Relaxed surfaces of TlBF4 (Pnma)

Miller indices refer to the conventional cell with roughly a = 8.9 Å, b = 5.5 Å, c = 7.2 Å. A slab's termination, or an adsorbate's site, needn't be the most stable one. Unless it was free, the lattice is the bulk crystal's, which may come from another functional.

A (210) slab (12 B, 48 F and 12 Tl atoms), relaxed in r2SCAN+rVV10:
72
Lattice="7.1321 0 0 0 14.2176 0 0 0 24.0204" pbc="T T F"
F 4.159 4.441 7.587
F 5.787 6.071 7.634
F 6.539 11.55 7.587
F 4.911 13.18 7.634
F 1.29 2.974 8.028
F 2.276 10.083 8.028
Tl 5.706 1.696 8.114
Tl 4.992 8.804 8.114
F 3.002 1.448 8.175
F 0.564 8.557 8.175
B 4.982 5.209 8.386
B 5.717 12.318 8.386
B 2.033 2.16 8.886
B 1.533 9.269 8.886
Tl 1.322 5.649 8.956
Tl 2.244 12.757 8.956
F 5.831 4.351 9.142
F 4.867 11.46 9.142
F 4.21 5.977 9.286
F 6.489 13.086 9.286
F 1.148 1.223 9.481
F 2.418 8.332 9.481
F 2.627 2.934 9.893
F 0.939 10.043 9.893
F 4.02 0.039 10.696
F 6.678 7.148 10.696
F 5.546 1.746 10.816
F 5.152 8.855 10.816
B 4.776 0.816 11.557
F 0.392 4.347 11.57
B 5.922 7.924 11.557
F 3.174 11.456 11.57
Tl 4.659 4.364 11.739
F 2.099 5.856 11.715
Tl 6.039 11.473 11.739
F 1.467 12.965 11.715
F 5.665 0.015 12.305
Tl 1.093 1.507 12.282
F 5.033 7.123 12.305
Tl 2.473 8.615 12.282
F 3.958 1.524 12.45
B 1.21 5.055 12.463
F 6.74 8.633 12.45
B 2.356 12.164 12.463
F 1.98 4.125 13.204
F 1.586 11.234 13.204
F 0.454 5.831 13.324
F 3.112 12.94 13.324
F 6.193 2.936 14.127
F 4.506 10.045 14.127
F 4.714 4.648 14.539
F 5.985 11.756 14.539
F 2.922 7.003 14.734
F 0.644 14.111 14.734
F 2.265 1.52 14.879
F 1.301 8.629 14.879
Tl 4.888 0.222 15.065
B 5.599 3.71 15.134
Tl 5.81 7.331 15.065
B 5.099 10.819 15.134
B 1.415 0.661 15.635
B 2.151 7.77 15.635
F 6.568 4.423 15.845
F 4.13 11.532 15.845
Tl 2.14 4.175 15.907
Tl 1.426 11.284 15.907
F 4.856 2.897 15.992
F 5.842 10.006 15.992
F 0.593 1.43 16.434
F 1.345 6.908 16.386
F 2.973 8.538 16.434
F 2.221 14.017 16.386

A (001) slab (8 B, 32 F and 8 Tl atoms), relaxed in r2SCAN+rVV10:
48
Lattice="5.4895 0 0 0 9.0334 0 0 0 27.6917" pbc="T T F"
F 4.117 6.148 7.212
F 4.117 3.887 7.666
Tl 1.372 7.407 7.94
F 2.968 0.64 8.144
F 5.266 0.64 8.144
B 4.117 5.162 8.193
B 4.117 0.57 8.949
Tl 1.372 2.857 9.018
F 2.967 5.335 9.014
F 5.267 5.335 9.014
F 4.117 8.394 9.651
F 4.117 1.659 9.839
F 1.372 7.434 10.68
F 1.372 0.687 10.968
Tl 4.117 6.171 11.531
F 0.232 3.777 11.579
F 2.513 3.777 11.579
B 1.372 8.487 11.61
B 1.372 3.877 12.401
F 0.232 8.37 12.431
F 2.513 8.37 12.431
Tl 4.117 1.662 12.663
F 1.372 5.098 13.07
F 1.372 2.807 13.308
F 4.117 6.226 14.383
F 4.117 3.936 14.622
Tl 1.372 7.371 15.028
F 2.977 0.663 15.261
F 5.257 0.663 15.261
B 4.117 5.156 15.29
B 4.117 0.546 16.082
F 2.976 5.256 16.113
F 5.258 5.256 16.113
Tl 1.372 2.862 16.161
F 4.117 8.346 16.724
F 4.117 1.599 17.012
F 1.372 7.375 17.853
F 1.372 0.64 18.04
F 0.223 3.698 18.678
F 2.522 3.698 18.678
Tl 4.117 6.176 18.673
B 1.372 8.464 18.742
B 1.372 3.871 19.499
F 0.223 8.394 19.548
F 2.522 8.394 19.548
Tl 4.117 1.627 19.751
F 1.372 5.147 20.025
F 1.372 2.885 20.48

A (101) slab (8 B, 32 F and 8 Tl atoms), relaxed in r2SCAN+rVV10:
48
Lattice="5.4895 0 0 0 11.5095 0 0 0 25.439" pbc="T T F"
Tl 1.372 8.176 7.505
F 2.966 5.854 7.777
F 5.268 5.854 7.777
B 4.117 6.253 8.476
F 4.117 7.673 8.534
F 0.236 10.471 8.733
F 2.509 10.471 8.733
Tl 1.372 3.701 9.045
F 4.117 2.373 9.253
F 1.372 0.859 9.387
B 1.372 10.986 9.384
F 4.117 5.707 9.751
F 1.372 7.498 10.003
B 4.117 2.229 10.629
F 1.372 10.512 10.723
Tl 4.117 9.468 10.835
F 4.117 0.895 11.035
F 2.972 2.877 11.166
F 5.262 2.877 11.166
F 1.372 5.532 11.199
B 1.372 6.925 11.286
F 0.232 7.357 11.985
F 2.512 7.357 11.985
Tl 1.372 1.067 12.732
Tl 4.117 5.101 12.707
F 2.977 10.322 13.454
F 5.257 10.322 13.454
F 4.117 0.637 14.24
B 4.117 10.753 14.153
F 0.227 3.292 14.273
F 2.517 3.292 14.273
F 1.372 5.273 14.404
Tl 1.372 8.211 14.604
F 4.117 7.166 14.716
B 1.372 3.94 14.81
F 4.117 10.18 15.436
F 1.372 0.462 15.688
F 4.117 5.31 16.052
B 4.117 6.692 16.055
F 1.372 3.796 16.186
Tl 4.117 2.468 16.394
F 2.981 7.207 16.706
F 5.253 7.207 16.706
F 1.372 10.005 16.905
B 1.372 11.425 16.963
F 0.221 0.315 17.662
F 2.524 0.315 17.662
Tl 4.117 9.503 17.934

A (102) slab (16 B, 64 F and 16 Tl atoms), relaxed in r2SCAN+rVV10:
96
Lattice="5.4895 0 0 0 19.4236 0 0 0 28.9387" pbc="T T F"
F 2.966 12.258 7.269
F 5.268 12.258 7.269
F 4.117 8.601 7.7
Tl 1.372 14.592 7.691
Tl 1.372 9.996 8.006
B 4.117 12.446 8.053
F 4.117 13.784 8.514
F 4.117 6.624 8.886
B 4.117 7.999 8.958
F 4.117 11.552 9.118
F 0.236 16.372 9.499
F 2.509 16.372 9.499
F 2.967 8.441 9.67
F 5.267 8.441 9.67
F 1.372 13.109 9.87
B 1.372 16.662 10.281
F 2.968 3.711 10.528
F 5.266 3.711 10.528
Tl 1.372 6.046 10.565
F 1.372 10.92 10.562
F 1.372 17.97 10.71
F 4.117 0.003 10.953
B 1.372 12.26 10.988
Tl 1.372 1.387 11.093
B 4.117 3.93 11.305
Tl 4.117 14.834 11.263
F 1.372 15.792 11.401
F 4.117 5.276 11.739
Tl 4.117 10.1 11.77
F 0.232 12.497 11.766
F 2.512 12.497 11.766
B 4.117 18.923 12.24
F 4.117 17.525 12.271
F 4.117 3.067 12.4
F 0.232 7.905 12.625
F 2.513 7.905 12.625
F 2.972 19.396 12.933
F 5.262 19.396 12.933
F 1.372 4.81 13.118
B 1.372 8.288 13.36
F 1.372 2.562 13.642
F 1.372 9.666 13.558
Tl 1.372 17.219 13.942
F 2.977 14.827 13.983
F 5.257 14.827 13.983
B 1.372 3.864 14.141
Tl 4.117 6.282 14.36
F 4.117 11.272 14.353
F 1.372 7.606 14.586
Tl 1.372 12.595 14.579
B 4.117 15.014 14.797
Tl 4.117 1.659 14.996
F 0.232 4.051 14.955
F 2.513 4.051 14.955
F 4.117 16.316 15.296
F 4.117 9.212 15.381
B 4.117 10.589 15.579
F 4.117 14.068 15.821
F 0.228 18.905 16.006
F 2.517 18.905 16.006
F 2.976 10.973 16.313
F 5.258 10.973 16.313
F 1.372 15.811 16.539
F 1.372 1.353 16.667
B 1.372 19.378 16.699
F 2.977 6.381 17.173
F 5.257 6.381 17.173
Tl 1.372 8.778 17.169
F 1.372 13.602 17.2
F 4.117 3.086 17.537
B 1.372 14.948 17.634
Tl 1.372 4.044 17.676
Tl 4.117 17.49 17.845
B 4.117 6.618 17.951
F 1.372 18.874 17.986
F 4.117 0.907 18.229
F 4.117 7.958 18.377
Tl 4.117 12.832 18.374
F 0.224 15.167 18.41
F 2.521 15.167 18.41
B 4.117 2.216 18.658
F 4.117 5.768 19.069
F 0.223 10.436 19.269
F 2.522 10.436 19.269
F 2.981 2.506 19.44
F 5.254 2.506 19.44
F 1.372 7.326 19.821
B 1.372 10.879 19.981
F 1.372 12.254 20.052
F 1.372 5.094 20.425
B 1.372 6.431 20.886
Tl 4.117 8.882 20.933
Tl 4.117 4.285 21.248
F 1.372 10.276 21.239
F 0.221 6.62 21.669
F 2.523 6.62 21.669

A (211) slab (16 B, 64 F and 16 Tl atoms), relaxed in r2SCAN+rVV10:
96
Lattice="9.0001 0 0 -2.3036 12.5418 0 0 0 27.317" pbc="T T F"
F 4.487 12.099 7.418
F 2.567 6.748 7.673
F 8.888 0.186 8.115
F 5.615 7.107 8.141
Tl 3.556 9.28 8.405
B 5.257 12.449 8.498
F 3.339 4.794 8.616
F 3.827 1.466 8.691
Tl 1.184 2.659 8.832
B 2.539 5.939 8.793
F 1.219 5.494 9.04
F -1.313 7.612 9.005
F 7.041 1.011 9.189
Tl -1.006 10.43 9.222
B 6.342 7.354 9.283
F 5.308 11.338 9.405
F 2.008 11.851 9.353
Tl 5.592 3.529 9.516
B 3.766 0.523 9.726
F 2.987 6.674 9.913
F 5.795 8.497 9.938
F 2.388 0.339 10.053
F 6.268 6.258 10.177
F 1.175 9.139 10.381
F -0.632 3.729 10.699
F 4.416 1.043 10.86
F 3.272 9.662 11.125
F 2.413 3.35 11.188
Tl 0.071 6.445 11.348
F -0.043 1.651 11.45
B 1.927 9.474 11.517
F -1.818 11.019 11.729
B 8.264 2.823 11.78
F 4.371 4.332 11.872
Tl 4.363 12.187 11.932
F 6.897 2.519 11.956
F 1.442 10.63 12.12
B 3.043 4.022 12.235
Tl 4.594 7.241 12.298
F -1.27 8.865 12.289
F 1.885 8.402 12.428
F 2.366 5.201 12.559
B 7.106 10.02 12.735
Tl 2.163 0.55 12.887
F -0.227 3.399 12.937
F 5.753 9.78 13.017
F 3.078 3.189 13.373
F 6.917 5.987 13.426
F 4.878 0.77 13.944
F -1.265 10.515 13.891
F -0.101 6.721 14.3
F 8.183 0.561 14.38
Tl 5.793 3.409 14.43
B 7.546 6.482 14.582
F 3.286 11.3 14.758
F 3.767 8.1 14.889
F 6.922 7.637 15.028
Tl 1.058 9.26 15.019
B 2.609 12.479 15.082
F 4.21 5.872 15.197
F 1.059 1.441 15.361
Tl 1.289 4.315 15.385
F 1.281 12.169 15.445
B 8.691 1.136 15.537
F 7.47 5.482 15.588
B 3.724 7.028 15.8
F 7.998 2.308 15.867
Tl 5.581 10.056 15.969
F 5.542 0.61 16.129
F 2.38 6.84 16.192
F 3.539 2.916 16.457
F 8.588 0.231 16.618
F 4.477 7.363 16.936
F -0.616 10.244 17.14
F 5.568 3.62 17.264
F -0.144 8.004 17.379
F 2.665 9.828 17.404
B 4.189 3.436 17.591
Tl 2.363 0.431 17.801
F 0.344 5.164 17.912
F 3.644 4.651 17.964
B -0.691 9.148 18.034
F 0.914 2.949 18.128
Tl 6.658 6.071 18.095
F 6.965 8.89 18.312
F 4.433 11.008 18.277
Tl 6.772 1.301 18.485
B 3.113 10.563 18.524
F 4.128 2.494 18.626
F 2.313 11.707 18.701
B 0.395 4.052 18.819
Tl 2.096 7.222 18.912
F 8.068 3.773 19.202
F 0.037 9.394 19.176
F 3.085 9.754 19.644
F 1.165 4.403 19.899

A (110) slab (12 B, 48 F and 12 Tl atoms), relaxed in r2SCAN+rVV10:
72
Lattice="7.1321 0 0 0 10.5706 0 0 0 29.698" pbc="T T F"
F 5.83 0.51 7.458
F 4.374 9.352 7.898
B 5.054 10.447 8.407
Tl 1.251 0.619 8.79
F 1.385 8.44 8.819
F 4.155 0.772 9.012
Tl 5.812 7.168 9.228
F 5.076 4.346 9.427
F 5.942 9.965 9.444
F 3.097 7.052 9.476
F 6.713 2.79 9.909
B 2.118 7.954 9.908
B 5.862 3.762 10.42
F 2.691 9.017 10.611
F 1.229 7.252 10.762
Tl 2.395 4.57 10.954
F 6.625 4.774 11.052
F 2.206 1.752 11.251
F 5.001 3.188 11.393
F 0.474 0.314 11.634
Tl 4.753 0.366 11.779
F 5.607 8.123 11.805
B 1.349 1.226 12.244
F 4.138 6.426 12.274
B 4.846 7.495 12.814
F 0.653 2.253 12.865
F 2.139 0.537 13.185
Tl 1.134 8.426 13.346
F 1.393 5.568 13.388
F 3.981 8.438 13.388
F 3.05 4.056 13.819
F 5.729 7.033 13.812
Tl 5.892 4.194 13.919
F 4.903 1.545 14.388
B 2.189 4.997 14.405
F 6.466 10.458 14.63
F 2.9 5.99 15.068
B 5.755 0.881 15.293
F 1.337 4.333 15.31
Tl 2.326 1.684 15.779
F 6.616 1.822 15.879
F 2.163 9.416 15.886
F 4.959 0.31 16.31
F 0.415 8.011 16.31
Tl 4.7 8.022 16.352
F 5.706 5.341 16.513
F 4.219 3.625 16.833
B 1.279 8.954 16.884
F 0.572 10.022 17.424
B 4.915 4.652 17.454
Tl 1.187 5.512 17.919
F 2.041 8.326 17.893
F 4.04 5.564 18.064
F 1.435 2.69 18.305
F 5.772 4.126 18.447
F 3.059 1.104 18.646
Tl 5.961 1.308 18.744
F 4.795 9.197 18.936
F 6.257 7.432 19.087
B 2.295 2.115 19.278
F 3.147 3.087 19.789
B 5.684 8.495 19.79
F 6.663 9.397 20.222
F 1.51 1.532 20.271
F 2.376 6.484 20.254
Tl 2.246 9.28 20.47
F 0.589 5.106 20.686
Tl 4.817 5.259 20.908
F 4.951 8.009 20.879
B 1.487 6.001 21.291
F 0.808 7.096 21.8
F 2.264 5.368 22.24

A (100) slab (8 B, 32 F and 8 Tl atoms), relaxed in r2SCAN+rVV10:
48
Lattice="5.4895 0 0 0 7.1321 0 0 0 31.3779" pbc="T T F"
F 4.117 3.118 7.309
Tl 4.117 5.836 7.486
F 2.981 1.303 8.145
F 5.253 1.303 8.145
B 4.117 2.125 8.284
F 1.372 4.342 8.346
F 4.117 2.713 9.565
B 1.372 5.002 9.555
F 0.224 5.832 9.644
F 2.521 5.832 9.644
Tl 1.372 1.311 10.471
F 1.372 4.127 10.644
F 4.117 0.448 11.746
Tl 4.117 4.741 11.837
F 2.976 2.176 12.723
F 5.258 2.176 12.723
B 4.117 1.348 12.815
F 1.372 6.474 12.852
F 4.117 0.682 14.037
B 1.372 5.777 14.05
F 0.231 4.947 14.129
F 2.514 4.947 14.129
Tl 1.372 2.357 15.062
F 1.372 6.646 15.15
F 4.117 3.08 16.227
Tl 4.117 5.923 16.315
F 2.975 1.381 17.249
F 5.259 1.381 17.249
B 4.117 2.21 17.328
F 1.372 4.248 17.341
F 4.117 2.908 18.526
B 1.372 4.914 18.563
F 0.231 5.742 18.655
F 2.514 5.742 18.655
Tl 1.372 1.175 19.541
F 1.372 4.014 19.632
F 4.117 0.561 20.733
Tl 4.117 4.877 20.907
F 2.969 2.266 21.734
F 5.265 2.266 21.734
B 4.117 1.436 21.823
F 1.372 6.279 21.813
F 4.117 0.776 23.031
B 1.372 5.691 23.094
F 0.237 4.869 23.233
F 2.508 4.869 23.233
Tl 1.372 2.27 23.892
F 1.372 6.684 24.068

A (001) slab (12 B, 48 F and 12 Tl atoms), relaxed in r2SCAN+rVV10 with the first 28 atoms held:
72
Lattice="5.4895 0 0 0 9.0334 0 0 0 34.8238" pbc="T T F"
F 1.372 5.1 13.176
F 1.372 2.803 13.36
F 4.117 6.231 14.332
F 4.117 3.933 14.515
Tl 1.372 7.387 15.046
F 2.975 0.7 15.222
F 5.259 0.7 15.222
B 4.117 5.137 15.211
B 4.117 0.62 16.047
F 2.975 5.217 16.036
F 5.259 5.217 16.036
Tl 1.372 2.87 16.212
F 4.117 8.45 16.742
F 4.117 1.714 16.926
F 1.372 7.319 17.898
F 1.372 0.583 18.081
Tl 4.117 6.163 18.612
F 0.231 3.816 18.788
F 2.514 3.816 18.788
B 1.372 8.413 18.777
B 1.372 3.897 19.613
F 0.231 8.333 19.602
F 2.514 8.333 19.602
Tl 4.117 1.647 19.778
F 1.372 5.1 20.309
F 1.372 2.803 20.492
F 4.117 6.231 21.464
F 4.117 3.933 21.647
F 4.117 6.149 7.206
F 4.117 3.884 7.648
Tl 1.372 7.416 7.95
F 2.967 0.659 8.132
F 5.267 0.659 8.132
B 4.117 5.157 8.18
B 4.117 0.59 8.935
F 2.967 5.325 9.003
F 5.268 5.325 9.003
Tl 1.372 2.864 9.062
F 4.117 8.416 9.641
F 4.117 1.682 9.823
F 1.372 7.426 10.691
F 1.372 0.678 10.988
Tl 4.117 6.176 11.511
B 1.372 8.476 11.626
F 0.233 3.813 11.651
F 2.511 3.813 11.651
F 0.233 8.355 12.446
F 2.512 8.355 12.446
B 1.372 3.895 12.479
Tl 4.117 1.66 12.646
Tl 1.372 7.374 22.178
B 4.117 5.138 22.345
F 2.978 0.678 22.378
F 5.257 0.678 22.378
B 4.117 0.558 23.197
F 2.978 5.22 23.173
F 5.256 5.22 23.173
Tl 1.372 2.857 23.313
F 4.117 8.355 23.836
F 4.117 1.607 24.133
F 1.372 7.352 25.001
F 1.372 0.618 25.183
F 0.222 3.708 25.821
F 2.523 3.708 25.821
Tl 4.117 6.17 25.762
B 1.372 8.443 25.889
B 1.372 3.877 26.644
F 0.222 8.374 26.692
F 2.522 8.374 26.692
Tl 4.117 1.618 26.874
F 1.372 5.149 27.176
F 1.372 2.884 27.617
